Relaxed structures: I41/a ZrGeO4(112) on Fm-3m Rb2TeCl6(111)

2 cells of ZrGeO4(112) on 2 of Rb2TeCl6(111), with [1-10] along [10-1]; the film is strained by +4.2% and −1.4% in the plane and −1.2% along its normal. The learned potential PET-MAD placed the film on the substrate, for up to three pairs of terminations. DFT then relaxed up to 6 Å on each side of the interface, with the rest of the substrate held and the rest of the film rigid, and the same atoms of each slab alone.

The interface (48 Cl, 28 Ge, 112 O, 16 Rb, 8 Te and 28 Zr atoms), relaxed in r2SCAN+rVV10:
240
Lattice="7.1728 0 0 0 12.4236 0 0 0 56" pbc="T T F"
Cl 1.83 1.064 7.022
Cl 5.35 1.055 7.027
Cl 3.591 4.108 7.012
Cl 1.764 7.267 7.027
Cl 5.416 7.276 7.022
Cl 0.005 10.32 7.012
Rb 0.005 4.142 7.292
Rb 3.591 10.354 7.292
Te 0.007 0.001 8.43
Te 3.593 6.212 8.43
Cl 0.004 2.054 9.963
Rb 3.587 2.071 10.006
Cl 1.812 5.183 9.961
Cl 5.372 5.184 9.963
Rb 0.001 8.282 10.006
Cl 3.59 8.266 9.963
Cl 1.786 11.396 9.963
Cl 5.398 11.395 9.961
Rb 0 0 12.906
Cl 1.79 3.108 12.903
Cl 5.383 3.108 12.903
Cl 0 6.208 12.903
Rb 3.586 6.212 12.906
Cl 1.796 9.319 12.903
Cl 5.376 9.319 12.903
Cl 3.586 12.42 12.903
Te 3.586 2.071 14.37
Te 0 8.282 14.37
Cl 1.79 1.033 15.837
Cl 5.383 1.033 15.837
Rb 0 4.141 15.834
Cl 3.586 4.145 15.837
Cl 1.796 7.245 15.837
Cl 5.376 7.245 15.837
Cl 0 10.357 15.837
Rb 3.586 10.353 15.834
Cl 0 2.067 18.76
Rb 3.586 2.071 18.762
Cl 1.796 5.178 18.76
Cl 5.376 5.178 18.76
Rb 0 8.282 18.762
Cl 3.586 8.279 18.76
Cl 1.79 11.39 18.76
Cl 5.383 11.39 18.76
Te 0 4.141 20.227
Te 3.586 10.353 20.227
Rb 0 0 21.691
Cl 3.586 0.004 21.693
Cl 1.796 3.104 21.693
Cl 5.376 3.104 21.693
Cl 0 6.215 21.693
Rb 3.586 6.212 21.691
Cl 1.79 9.316 21.693
Cl 5.383 9.316 21.693
Cl 1.733 0.963 24.533
Rb 3.49 10.391 24.505
Cl 5.379 0.917 24.581
Rb 0.063 4.2 24.584
Cl 5.322 7.158 24.616
Cl 1.812 7.188 24.709
Cl 7.072 10.322 24.738
Cl 3.645 4.231 24.771
Te 7.067 0.038 26.174
Te 3.686 6.315 26.277
Rb 3.378 1.997 27.144
Cl 3.817 8.67 27.23
Cl 6.997 2.274 27.284
Rb 0.068 8.271 27.397
Cl 5.588 5.361 27.57
Cl 5.278 11.624 27.614
Cl 1.872 4.996 27.816
Cl 1.718 11.327 27.82
O 3.438 6.951 29.628
O 3.359 0.869 29.656
O 0.705 7.037 29.952
O 0.595 0.827 30.087
O 5.996 9.09 30.057
O 5.986 3.247 30.316
O 1.914 3.306 30.44
O 1.939 9.545 30.389
Zr 2.143 5.675 30.578
Zr 2.102 11.887 30.565
Ge 0.37 2.431 30.714
Zr 4.028 8.452 30.672
Ge 0.414 8.604 30.674
O 4.149 10.833 30.716
Zr 3.85 2.328 30.849
O 4.052 4.574 30.807
Ge 5.7 5.085 31.217
Ge 5.634 11.517 31.298
O 5.392 6.859 31.549
O 0.158 11.118 31.487
O 5.365 0.813 31.587
O 0.266 5.009 31.583
O 2.521 7.258 31.934
O 2.504 1.024 31.977
O 0.07 2.454 32.51
O 0.072 8.643 32.465
O 4.377 8.863 32.81
O 4.315 2.664 32.911
O 2.431 4.782 32.897
O 2.418 10.965 32.856
O 5.533 4.986 33.195
O 5.478 11.25 33.202
Zr 5.806 1.185 33.629
Zr 0.52 4.171 33.607
Ge 3.941 4.23 33.598
Zr 5.822 7.343 33.554
Zr 0.493 10.349 33.595
Ge 3.915 10.368 33.578
Ge 2.204 0.98 33.702
Ge 2.227 7.201 33.651
O 0.61 0.176 33.848
O 0.632 6.424 33.889
O 3.821 6.72 34.344
O 3.806 0.521 34.374
O 1.877 2.586 34.402
O 1.913 8.811 34.374
O 6.172 2.899 34.769
O 6.167 9.101 34.751
O 3.675 4.263 35.317
O 3.675 10.475 35.317
O 6.049 0.374 35.73
O 0.825 4.517 35.692
O 6.049 6.586 35.73
O 0.825 10.729 35.692
O 2.027 0.706 36.254
O 2.027 6.918 36.254
Ge 0.451 6.089 36.427
Ge 0.451 12.301 36.427
Zr 2.247 2.937 36.453
Ge 5.834 2.867 36.496
Zr 4.036 6.02 36.471
Zr 2.247 9.149 36.453
Ge 5.834 9.079 36.496
Zr 4.036 12.232 36.471
O 4.259 2.041 36.67
O 4.259 8.252 36.67
O 0.236 2.374 37.194
O 5.457 4.44 37.233
O 0.236 8.585 37.194
O 5.457 10.651 37.233
O 2.606 4.696 37.605
O 2.606 10.908 37.605
O 0.089 6.117 38.165
O 0.089 12.329 38.165
O 4.412 0.16 38.539
O 4.412 6.372 38.539
O 2.463 2.229 38.578
O 2.463 8.441 38.578
O 5.613 2.561 39.102
O 5.613 8.773 39.102
Zr 0.45 1.663 39.319
Ge 4.037 1.732 39.275
Ge 2.247 4.722 39.344
Zr 5.833 4.792 39.301
Zr 0.45 7.875 39.319
Ge 4.037 7.944 39.275
Ge 2.247 10.934 39.344
Zr 5.833 11.003 39.301
O 0.672 3.895 39.518
O 0.672 10.107 39.518
O 3.822 4.228 40.042
O 3.822 10.44 40.042
O 1.871 0.083 40.08
O 1.871 6.294 40.08
O 6.192 0.339 40.452
O 6.192 6.551 40.452
O 3.675 1.76 41.013
O 3.675 7.972 41.013
O 0.825 2.015 41.387
O 6.049 4.084 41.425
O 0.825 8.227 41.387
O 6.049 10.296 41.425
O 2.027 4.416 41.95
O 2.027 10.628 41.95
Zr 2.247 0.434 42.148
Ge 0.451 3.587 42.123
Zr 2.247 6.646 42.148
Ge 0.451 9.799 42.123
Ge 5.834 0.365 42.192
Zr 4.036 3.517 42.167
Ge 5.834 6.577 42.192
Zr 4.036 9.729 42.167
O 4.259 5.75 42.366
O 4.259 11.962 42.366
O 5.457 1.937 42.928
O 0.236 6.083 42.89
O 5.457 8.149 42.928
O 0.236 12.295 42.89
O 2.606 2.194 43.3
O 2.606 8.406 43.3
O 0.112 3.579 43.864
O 0.112 9.791 43.864
O 4.391 3.854 44.229
O 4.391 10.065 44.229
O 2.46 5.93 44.252
O 2.46 12.141 44.252
O 5.667 0.049 44.731
O 5.667 6.261 44.731
Ge 4.073 5.473 44.895
Ge 4.073 11.685 44.895
Ge 2.356 2.282 45.027
Zr 5.794 2.312 45.005
Ge 2.356 8.494 45.027
Zr 5.794 8.524 45.005
Zr 0.468 5.316 45.059
Zr 0.468 11.528 45.059
O 0.783 1.463 45.424
O 0.783 7.675 45.424
O 3.858 1.677 45.727
O 3.858 7.889 45.727
O 1.935 3.806 45.782
O 1.935 10.018 45.782
O 6.216 4.025 46.145
O 6.216 10.237 46.145
O 3.778 5.393 46.623
O 3.778 11.605 46.623
O 6.054 1.462 47.023
O 6.054 7.674 47.023
O 0.923 5.777 47.096
O 0.923 11.988 47.096
Ge 0.622 1.353 47.384
Ge 0.622 7.565 47.384
Zr 4.165 0.765 47.917
O 2.244 1.868 47.857
Zr 2.386 4.193 47.867
Zr 4.165 6.977 47.917
O 2.244 8.08 47.857
Zr 2.386 10.405 47.867
Ge 5.907 4.037 47.957
Ge 5.907 10.249 47.957
O 4.386 3.107 48.241
O 4.386 9.319 48.241
O 0.31 3.249 48.341
O 0.31 9.461 48.341
O 5.649 5.638 48.588
O 5.649 11.85 48.588
O 2.953 5.669 48.969
O 2.953 11.881 48.969

The strained slab of I41/a ZrGeO4(112) alone (28 Ge, 112 O and 28 Zr atoms), relaxed in r2SCAN+rVV10:
168
Lattice="7.1728 0 0 0 12.4236 0 0 0 33.6" pbc="T T F"
O 3.391 6.96 7.127
O 3.308 0.775 7.171
O 0.705 6.982 7.51
O 0.595 0.802 7.579
O 5.956 9.107 7.589
O 5.997 3.241 7.79
O 1.893 9.589 7.827
O 1.905 3.319 7.898
Ge 0.396 8.597 8.094
Ge 0.374 2.416 8.194
Zr 2.152 5.709 8.194
Zr 4.037 8.436 8.18
Zr 2.105 11.879 8.175
Zr 3.832 2.294 8.271
O 4.054 4.567 8.288
O 4.132 10.808 8.251
Ge 5.695 5.064 8.725
Ge 5.619 11.501 8.813
O 5.378 6.845 9.049
O 0.144 11.136 9.028
O 5.345 0.803 9.072
O 0.257 4.991 9.116
O 2.494 1.052 9.496
O 2.538 7.289 9.474
O 0.079 8.645 9.934
O 0.069 2.448 9.998
O 4.384 8.868 10.321
O 4.318 2.668 10.365
O 2.434 4.796 10.396
O 2.414 10.971 10.354
O 5.522 4.988 10.704
O 5.464 11.262 10.718
Zr 5.83 7.349 11.043
Zr 5.798 1.191 11.113
Zr 0.504 4.168 11.11
Ge 3.938 4.211 11.094
Zr 0.47 10.339 11.089
Ge 3.909 10.367 11.082
Ge 2.195 0.995 11.222
Ge 2.228 7.213 11.191
O 0.607 0.187 11.356
O 0.635 6.432 11.395
O 3.8 0.543 11.878
O 1.875 2.607 11.901
O 3.825 6.739 11.862
O 1.909 8.829 11.879
O 6.169 9.106 12.25
O 6.16 2.905 12.264
O 3.67 4.276 12.817
O 3.67 10.488 12.817
O 6.044 0.388 13.23
O 0.82 4.53 13.192
O 6.044 6.599 13.23
O 0.82 10.742 13.192
O 2.022 0.719 13.754
O 2.022 6.931 13.754
Ge 0.446 6.102 13.927
Ge 0.446 12.314 13.927
Zr 2.242 2.95 13.953
Ge 5.829 2.88 13.996
Zr 4.031 6.033 13.971
Ge 5.829 9.092 13.996
Zr 2.242 9.162 13.953
Zr 4.031 12.245 13.971
O 4.254 2.054 14.17
O 4.254 8.265 14.17
O 0.231 2.387 14.694
O 5.452 4.453 14.732
O 0.231 8.598 14.694
O 5.452 10.664 14.732
O 2.601 4.709 15.104
O 2.601 10.921 15.104
O 0.084 6.13 15.665
O 0.084 12.342 15.665
O 4.407 0.173 16.039
O 4.407 6.385 16.039
O 2.458 2.242 16.077
O 2.458 8.454 16.077
O 5.608 2.574 16.602
O 5.608 8.786 16.602
Zr 0.445 1.676 16.819
Ge 4.032 1.745 16.775
Ge 2.243 4.735 16.844
Zr 5.828 4.805 16.8
Zr 0.445 7.887 16.819
Ge 4.032 7.957 16.775
Ge 2.243 10.947 16.844
Zr 5.828 11.016 16.8
O 0.667 3.908 17.018
O 0.667 10.12 17.018
O 3.817 4.241 17.542
O 3.817 10.453 17.542
O 1.866 0.095 17.58
O 1.866 6.307 17.58
O 6.188 0.352 17.952
O 6.188 6.564 17.952
O 3.67 1.773 18.512
O 3.67 7.985 18.512
O 0.82 2.028 18.887
O 6.044 4.097 18.925
O 0.82 8.24 18.887
O 6.044 10.309 18.925
O 2.022 4.429 19.45
O 2.022 10.641 19.45
Zr 2.242 0.447 19.648
Ge 0.446 3.6 19.622
Zr 2.242 6.659 19.648
Ge 0.446 9.811 19.622
Ge 5.829 0.378 19.691
Zr 4.031 3.53 19.667
Ge 5.829 6.59 19.691
Zr 4.031 9.742 19.667
O 4.254 5.763 19.866
O 4.254 11.975 19.866
O 5.452 1.95 20.428
O 0.231 6.096 20.39
O 5.452 8.162 20.428
O 0.231 12.308 20.39
O 2.601 2.207 20.8
O 2.601 8.419 20.8
O 0.107 3.592 21.363
O 0.107 9.804 21.363
O 4.386 3.867 21.729
O 4.386 10.078 21.729
O 2.455 5.943 21.752
O 2.455 12.154 21.752
O 5.662 0.062 22.231
O 5.662 6.274 22.231
Ge 4.068 5.486 22.395
Ge 4.068 11.698 22.395
Ge 2.351 2.295 22.527
Zr 5.79 2.325 22.505
Ge 2.351 8.507 22.527
Zr 5.79 8.537 22.505
Zr 0.463 5.329 22.559
Zr 0.463 11.541 22.559
O 0.778 1.476 22.924
O 0.778 7.688 22.924
O 3.853 1.69 23.227
O 3.853 7.902 23.227
O 1.93 3.819 23.282
O 1.93 10.031 23.282
O 6.211 4.038 23.645
O 6.211 10.25 23.645
O 3.773 5.406 24.123
O 3.773 11.618 24.123
O 6.049 1.475 24.523
O 6.049 7.687 24.523
O 0.918 5.79 24.596
O 0.918 12.001 24.596
Ge 0.617 1.367 24.884
Ge 0.617 7.578 24.884
Zr 4.16 0.778 25.417
O 2.239 1.881 25.357
Zr 2.381 4.206 25.366
Zr 4.16 6.99 25.417
O 2.239 8.093 25.357
Zr 2.381 10.418 25.366
Ge 5.902 4.05 25.457
Ge 5.902 10.262 25.457
O 4.381 3.12 25.741
O 4.381 9.332 25.741
O 0.305 3.262 25.841
O 0.305 9.474 25.841
O 5.644 5.651 26.088
O 5.644 11.863 26.088
O 2.948 5.683 26.468
O 2.948 11.894 26.468
